Relaxed structures: Amm2 KNbO3(010) on Pnma LaGaO3(100)

2 cells of KNbO3(010) on 1 of LaGaO3(100), with [001] along [001]; the film is strained by −2.0% and −3.4% in the plane and +2.1% along its normal. The learned potential PET-MAD placed the film on the substrate, for up to three pairs of terminations. DFT then relaxed up to 6 Å on each side of the interface, with the rest of the substrate held and the rest of the film rigid, and the same atoms of each slab alone.

The interface (14 Ga, 14 K, 14 La, 14 Nb and 84 O atoms), relaxed in r2SCAN+rVV10:
140
Lattice="5.5103 0 0 0 7.7711 0 0 0 53.76" pbc="T T F"
O 1.032 3.967 7.424
O 1.028 7.688 7.424
La 0.16 1.944 8.271
O 3.164 5.83 8.276
O 2.596 1.939 8.452
Ga 2.615 3.963 8.465
La 0.061 5.83 8.487
Ga 2.613 7.696 8.464
O 4.293 0.219 9.525
O 4.291 3.667 9.521
O 1.589 4.148 10.058
O 1.587 7.505 10.057
La 2.841 1.942 10.98
O 0.347 1.943 11.121
Ga 5.508 3.898 11.139
O 5.153 5.828 11.13
Ga 5.508 7.759 11.14
La 2.749 5.828 11.334
O 4.005 0.286 12.384
O 4.006 3.598 12.384
O 1.233 4.173 12.685
O 1.233 7.484 12.685
La 5.482 1.943 13.79
Ga 2.755 0 13.911
Ga 2.755 3.886 13.911
O 3.137 5.828 13.862
O 2.374 1.943 13.961
La 0.028 5.828 14.033
O 4.277 0.287 15.137
O 4.277 3.599 15.137
O 1.522 4.173 15.431
O 1.522 7.484 15.431
La 2.784 1.943 16.535
O 5.129 5.828 16.607
Ga 0 0 16.657
O 0.382 1.943 16.706
Ga 0 3.886 16.657
La 2.727 5.828 16.779
O 3.988 0.287 17.883
O 3.988 3.599 17.883
O 1.233 4.173 18.176
O 1.233 7.484 18.176
La 5.482 1.943 19.28
Ga 2.755 0 19.402
Ga 2.755 3.886 19.402
O 3.137 5.828 19.352
O 2.374 1.943 19.452
La 0.028 5.828 19.524
O 4.257 0.278 20.648
O 4.257 3.607 20.648
O 1.507 4.172 20.895
O 1.507 7.484 20.895
Ga 0.014 0.01 22.127
La 2.793 1.943 22.078
Ga 0.014 3.876 22.127
O 5.155 5.829 22.123
O 0.377 1.944 22.182
La 2.727 5.828 22.246
O 4.066 0.259 23.417
O 4.066 3.626 23.418
O 1.271 4.151 23.616
O 1.271 7.505 23.616
La 0.006 1.943 24.765
O 2.417 1.943 24.765
O 3.072 5.829 24.766
Ga 2.766 0.018 24.901
Ga 2.767 3.868 24.902
La 5.481 5.828 24.852
O 4.258 0.146 26.162
O 4.257 3.739 26.162
O 1.386 4.021 26.299
O 1.387 7.634 26.299
O 0.097 1.942 27.635
K 2.799 1.942 27.628
O 5.361 5.828 27.593
Nb 0.072 3.886 27.684
K 2.781 5.827 27.662
Nb 0.072 7.77 27.684
O 4.094 0.028 29.114
O 1.324 3.928 29.14
O 4.093 3.856 29.113
O 1.324 7.727 29.14
K 0.021 1.946 30.571
O 2.662 1.941 30.552
Nb 2.839 3.881 30.554
K 0.02 5.832 30.58
O 2.712 5.827 30.565
Nb 2.84 7.77 30.554
O 4.086 0.005 31.982
O 1.339 3.888 32.032
O 4.086 3.872 31.982
O 1.339 7.766 32.032
Nb 0.098 0.051 33.451
O 5.394 1.938 33.454
K 2.76 1.954 33.451
Nb 0.098 3.936 33.451
K 2.76 5.839 33.451
O 5.394 5.824 33.454
O 1.304 3.865 34.89
O 4.062 3.87 34.919
O 1.304 7.75 34.89
O 4.062 7.756 34.919
Nb 2.853 0.051 36.351
O 2.638 1.938 36.354
K 0.005 1.954 36.351
Nb 2.853 3.936 36.351
K 0.005 5.839 36.351
O 2.638 5.824 36.354
O 1.307 3.87 37.819
O 4.059 3.865 37.79
O 1.307 7.756 37.819
O 4.059 7.75 37.79
Nb 0.098 0.051 39.251
O 5.394 1.938 39.254
K 2.76 1.954 39.251
Nb 0.098 3.936 39.251
K 2.76 5.839 39.251
O 5.394 5.824 39.254
O 1.304 3.865 40.69
O 4.062 3.87 40.719
O 1.304 7.75 40.69
O 4.062 7.756 40.719
O 2.631 1.929 42.128
K 5.495 1.935 42.12
O 2.631 5.814 42.128
K 5.495 5.821 42.12
Nb 2.853 3.873 42.154
Nb 2.853 7.758 42.154
O 1.253 3.874 43.534
O 1.253 7.76 43.534
O 3.941 3.872 43.667
O 3.941 7.757 43.667
Nb 0.151 3.874 44.99
Nb 0.151 7.76 44.99
O 5.236 1.931 45.127
O 5.236 5.816 45.127
K 2.717 1.93 45.326
K 2.717 5.816 45.326
O 1.297 3.874 46.337
O 1.297 7.759 46.337

The strained slab of Amm2 KNbO3(010) alone (14 K, 14 Nb and 42 O atoms), relaxed in r2SCAN+rVV10:
70
Lattice="5.5103 0 0 0 7.7711 0 0 0 33.6" pbc="T T F"
K 2.836 5.827 6.61
O 1.274 7.767 6.948
O 1.277 3.886 6.953
O 5.11 5.827 8.076
K 2.7 1.941 8.165
O 5.263 1.942 8.193
Nb 0.154 3.919 8.347
Nb 0.154 7.738 8.345
O 3.988 0.009 9.672
O 3.984 3.873 9.67
O 1.263 3.921 9.785
O 1.267 7.735 9.781
K 0.009 1.946 11.198
O 2.636 1.941 11.158
Nb 2.873 3.893 11.167
K 0.012 5.834 11.221
O 2.666 5.827 11.241
Nb 2.873 7.762 11.167
O 4.115 0.01 12.575
O 4.117 3.868 12.574
O 1.346 0.004 12.656
O 1.347 3.878 12.658
Nb 0.118 0.051 14.074
O 5.413 1.939 14.076
K 2.78 1.955 14.073
Nb 0.118 3.937 14.074
K 2.78 5.84 14.073
O 5.413 5.825 14.076
O 1.324 3.865 15.512
O 4.082 3.871 15.541
O 1.324 7.751 15.512
O 4.082 7.757 15.541
Nb 2.873 0.051 16.974
O 2.658 1.939 16.976
K 0.025 1.955 16.973
Nb 2.873 3.937 16.974
K 0.025 5.84 16.973
O 2.658 5.825 16.976
O 1.327 3.871 18.441
O 4.079 3.865 18.412
O 1.327 7.757 18.441
O 4.079 7.751 18.412
Nb 0.118 0.051 19.874
O 5.413 1.939 19.876
K 2.78 1.955 19.873
Nb 0.118 3.937 19.874
K 2.78 5.84 19.873
O 5.413 5.825 19.876
O 1.324 3.865 21.312
O 4.082 3.871 21.341
O 1.324 7.751 21.312
O 4.082 7.757 21.341
K 0.005 1.936 22.742
K 0.005 5.822 22.742
O 2.65 1.929 22.75
Nb 2.873 3.873 22.777
O 2.65 5.815 22.75
Nb 2.873 7.759 22.777
O 1.273 3.875 24.156
O 1.273 7.761 24.156
O 3.961 3.872 24.289
O 3.961 7.758 24.289
Nb 0.171 3.875 25.612
Nb 0.171 7.761 25.612
O 5.256 1.931 25.749
O 5.256 5.817 25.749
K 2.736 1.931 25.948
K 2.736 5.817 25.948
O 1.317 3.875 26.959
O 1.317 7.76 26.959

The interface (14 Ga, 14 K, 14 La, 14 Nb and 84 O atoms), relaxed in r2SCAN+rVV10:
140
Lattice="5.5103 0 0 0 7.7711 0 0 0 53.76" pbc="T T F"
O 4.745 7.749 7.404
O 1.026 3.901 7.45
La 0.128 1.846 8.433
O 2.537 1.768 8.358
O 2.949 5.832 8.397
Ga 3.117 7.728 8.386
Ga 2.582 3.889 8.47
La 0.034 5.755 8.487
O 4.255 3.638 9.415
O 1.3 7.517 9.786
O 4.018 0.18 10.008
O 1.591 4.049 10.099
La 2.779 1.924 11.092
O 5.134 5.769 11.13
O 0.307 1.94 11.183
Ga 0.008 3.883 11.213
La 2.716 5.895 11.246
Ga 5.49 7.729 11.202
O 3.98 3.593 12.384
O 4.046 0.281 12.533
O 1.233 4.173 12.712
O 1.233 7.484 12.712
La 5.482 1.943 13.817
Ga 2.755 0 13.938
Ga 2.755 3.886 13.938
O 3.137 5.828 13.889
O 2.374 1.943 13.988
La 0.028 5.828 14.06
O 4.277 0.287 15.165
O 4.277 3.599 15.165
O 1.522 4.173 15.458
O 1.522 7.484 15.458
La 2.784 1.943 16.562
O 5.129 5.828 16.634
Ga 0 0 16.684
O 0.382 1.943 16.733
Ga 0 3.886 16.684
La 2.727 5.828 16.805
O 3.988 0.287 17.91
O 3.988 3.599 17.91
O 1.233 4.173 18.203
O 1.233 7.484 18.203
La 5.482 1.943 19.307
Ga 2.755 0 19.429
Ga 2.755 3.886 19.429
O 3.137 5.828 19.38
O 2.374 1.943 19.479
La 0.028 5.828 19.551
O 4.25 0.283 20.683
O 4.248 3.601 20.685
O 1.5 4.172 20.913
O 1.502 7.485 20.916
La 2.797 1.943 22.116
O 5.148 5.828 22.138
Ga 0.009 0.008 22.154
O 0.376 1.943 22.221
Ga 0.01 3.877 22.152
La 2.728 5.829 22.266
O 4.074 0.25 23.468
O 4.083 3.633 23.475
O 1.285 4.167 23.614
O 1.278 7.487 23.62
La 0.017 1.943 24.795
O 2.413 1.941 24.76
O 3.077 5.827 24.816
Ga 2.727 0.011 24.931
Ga 2.727 3.872 24.931
La 5.494 5.824 24.876
O 4.201 0.169 26.223
O 4.195 3.713 26.229
O 1.323 4.002 26.287
O 1.329 7.649 26.293
O 5.373 5.826 27.595
Nb 5.453 0.007 27.703
O 0.122 1.94 27.68
K 2.733 1.941 27.668
Nb 5.452 3.876 27.706
K 2.72 5.825 27.672
O 4.152 0.018 29.133
O 4.153 3.86 29.135
O 1.383 3.933 29.16
O 1.382 7.717 29.162
O 2.787 1.939 30.568
K 5.479 1.945 30.593
Nb 2.665 3.891 30.579
O 2.839 5.824 30.595
K 5.478 5.833 30.596
Nb 2.665 7.77 30.577
O 4.169 0.005 32.047
O 1.423 3.881 32.012
O 4.169 3.872 32.047
O 1.424 7.76 32.013
Nb 5.407 0.048 33.472
O 0.112 1.936 33.474
K 2.745 1.951 33.471
Nb 5.407 3.933 33.472
O 0.112 5.821 33.474
K 2.745 5.837 33.471
O 1.443 3.867 34.939
O 4.202 3.862 34.91
O 4.202 7.747 34.91
O 1.443 7.753 34.939
Nb 2.652 0.048 36.372
O 2.867 1.936 36.374
K 5.5 1.951 36.371
Nb 2.652 3.933 36.372
O 2.867 5.821 36.374
K 5.5 5.837 36.371
O 1.446 3.862 37.81
O 4.198 3.867 37.839
O 1.446 7.747 37.81
O 4.198 7.753 37.839
Nb 5.407 0.048 39.272
O 0.112 1.936 39.274
K 2.745 1.951 39.271
Nb 5.407 3.933 39.272
O 0.112 5.821 39.274
K 2.745 5.837 39.271
O 1.443 3.867 40.739
O 4.202 3.862 40.71
O 4.202 7.747 40.71
O 1.443 7.753 40.739
K 0.01 1.933 42.141
O 2.875 1.926 42.148
K 0.01 5.818 42.141
O 2.875 5.811 42.148
Nb 2.653 3.87 42.175
Nb 2.653 7.755 42.175
O 4.253 3.872 43.554
O 4.253 7.757 43.554
O 1.564 3.869 43.688
O 1.564 7.754 43.688
Nb 5.354 3.872 45.01
Nb 5.354 7.757 45.01
O 0.269 1.928 45.147
O 0.269 5.814 45.147
K 2.789 1.927 45.346
K 2.789 5.813 45.346
O 4.208 3.871 46.358
O 4.208 7.757 46.358
